Relaxed crystal structures

NaEuTi2O6 (Cm), relaxed in r2SCAN:
{"group": "Cm", "cell": {"a": 7.682, "b": 7.601, "c": 5.422, "beta": 134.58}, "sites": [["Na", "2a", 0, 0, 0], ["Eu", "2a", 0.4897, 0, 0.0091], ["Ti", "4b", 0.0018, 0.2471, 0.511], ["O", "2a", 0.0517, 0, 0.479], ["O", "2a", 0.5016, 0, 0.587], ["O", "4b", 0.2605, 0.3027, 0.4989], ["O", "4b", 0.2725, 0.2177, 0.0142]]}

EuTiBO5 (C2/c), relaxed in r2SCAN:
{"group": "C2/c", "cell": {"a": 6.304, "b": 8.454, "c": 6.846, "beta": 112.26}, "sites": [["Eu", "4e", 0, 0.1579, 0.25], ["Ti", "4b", 0.5, 0, 0.5], ["B", "4e", 0, 0.1842, 0.75], ["O", "4e", 0, 0.4218, 0.25], ["O", "8f", 0.173, 0.0761, 0.9061], ["O", "8f", 0.3997, 0.2156, 0.3733]]}

NaEuTiO4 (Cmcm), relaxed in r2SCAN:
{"group": "Cmcm", "cell": {"a": 6.02, "b": 9.358, "c": 7.211}, "sites": [["Eu", "4a", 0, 0, 0], ["Ti", "4c", 0, 0.3498, 0.25], ["Na", "4c", 0, 0.6771, 0.25], ["O", "8f", 0, 0.2393, 0.0487], ["O", "8g", 0.2483, 0.4681, 0.25]]}

Eu2Ti2O7 (C2/m), relaxed in r2SCAN:
{"group": "C2/m", "cell": {"a": 6.97, "b": 9.577, "c": 5.179, "beta": 101.56}, "sites": [["Eu", "4g", 0, 0.3096, 0], ["Ti", "4i", 0.2381, 0, 0.4032], ["O", "2c", 0, 0, 0.5], ["O", "4i", 0.4135, 0, 0.7203], ["O", "8j", 0.2358, 0.1586, 0.2088]]}
